Relaxed crystal structures

SbTe5 (P2/m), relaxed in rev-vdW-DF2:
{"group": "P2/m", "cell": {"a": 5.909, "b": 4.459, "c": 7.305, "beta": 94.52}, "sites": [["Sb", "1a", 0, 0, 0], ["Te", "1f", 0, 0.5, 0.5], ["Te", "2m", 0.3162, 0, 0.6801], ["Te", "2n", 0.3143, 0.5, 0.1734]]}

SbTe3 (R-3m), relaxed in rev-vdW-DF2:
{"group": "R-3m", "cell": {"a": 4.302, "c": 48.923}, "sites": [["Te", "3a", 0, 0, 0], ["Te", "3b", 0, 0, 0.5], ["Te", "6c", 0, 0, 0.1293], ["Te", "6c", 0, 0, 0.257], ["Sb", "6c", 0, 0, 0.3742]]}

Sb7Te13 (P-3m1), relaxed in rev-vdW-DF2:
{"group": "P-3m1", "cell": {"a": 4.352, "c": 39.761}, "sites": [["Te", "1a", 0, 0, 0], ["Te", "2d", "1/3", "2/3", 0.0454], ["Te", "2c", 0, 0, 0.1117], ["Sb", "2d", "2/3", "1/3", 0.1538], ["Te", "2d", "1/3", "2/3", 0.2049], ["Sb", "2c", 0, 0, 0.2518], ["Te", "2d", "2/3", "1/3", 0.2967], ["Sb", "2d", "1/3", "2/3", 0.3512], ["Te", "2c", 0, 0, 0.3929], ["Te", "2d", "2/3", "1/3", 0.4546], ["Sb", "1b", 0, 0, 0.5]]}

SbTe5 (R-3m), relaxed in rev-vdW-DF2:
{"group": "R-3m", "cell": {"a": 4.19, "c": 37.919}, "sites": [["Te", "3a", 0, 0, 0], ["Te", "6c", 0, 0, 0.2821], ["Te", "6c", 0, 0, 0.1171], ["Sb", "3b", 0, 0, 0.5]]}

Sb5Te11 (R-3m), relaxed in rev-vdW-DF2:
{"group": "R-3m", "cell": {"a": 4.24, "c": 102.278}, "sites": [["Te", "3a", 0, 0, 0], ["Te", "6c", 0, 0, 0.3513], ["Te", "6c", 0, 0, 0.0468], ["Sb", "6c", 0, 0, 0.3973], ["Te", "6c", 0, 0, 0.7504], ["Sb", "6c", 0, 0, 0.1035], ["Te", "6c", 0, 0, 0.454], ["Te", "6c", 0, 0, 0.1489], ["Sb", "3b", 0, 0, 0.5]]}

Sb6Te13 (P-3m1), relaxed in rev-vdW-DF2:
{"group": "P-3m1", "cell": {"a": 4.225, "c": 40.488}, "sites": [["Te", "1a", 0, 0, 0], ["Te", "2d", "1/3", "2/3", 0.0456], ["Te", "2c", 0, 0, 0.1183], ["Sb", "2d", "1/3", "2/3", 0.162], ["Te", "2d", "2/3", "1/3", 0.2119], ["Sb", "2c", 0, 0, 0.2623], ["Te", "2d", "1/3", "2/3", 0.3058], ["Te", "2c", 0, 0, 0.3769], ["Sb", "2d", "1/3", "2/3", 0.4222], ["Te", "2d", "2/3", "1/3", 0.4678]]}

Sb6Te13 (P-3m1), relaxed in r2SCAN+rVV10:
{"group": "P-3m1", "cell": {"a": 4.21, "c": 41.142}, "sites": [["Te", "1a", 0, 0, 0], ["Te", "2d", "1/3", "2/3", 0.0443], ["Te", "2c", 0, 0, 0.1204], ["Sb", "2d", "1/3", "2/3", 0.1628], ["Te", "2d", "2/3", "1/3", 0.2117], ["Sb", "2c", 0, 0, 0.261], ["Te", "2d", "1/3", "2/3", 0.3032], ["Te", "2c", 0, 0, 0.378], ["Sb", "2d", "1/3", "2/3", 0.4218], ["Te", "2d", "2/3", "1/3", 0.4656]]}

Sb6Te13 (R-3m), relaxed in rev-vdW-DF2:
{"group": "R-3m", "cell": {"a": 4.262, "c": 116.378}, "sites": [["Te", "3a", 0, 0, 0], ["Sb", "6c", 0, 0, 0.684], ["Te", "6c", 0, 0, 0.3657], ["Te", "6c", 0, 0, 0.0554], ["Sb", "6c", 0, 0, 0.7373], ["Te", "6c", 0, 0, 0.4211], ["Sb", "6c", 0, 0, 0.1055], ["Te", "6c", 0, 0, 0.7876], ["Te", "6c", 0, 0, 0.4742], ["Te", "6c", 0, 0, 0.1584]]}

Sb2Te7 (C2/m), no spin, relaxed in rev-vdW-DF2:
{"group": "C2/m", "cell": {"a": 7.247, "b": 4.59, "c": 17.438, "beta": 97.57}, "sites": [["Te", "2a", 0, 0, 0], ["Sb", "4i", 0.6731, 0, 0.1117], ["Te", "4i", 0.3651, 0, 0.2117], ["Te", "4i", -0.0037, 0, 0.3364], ["Te", "4i", 0.6444, 0, 0.4459]]}
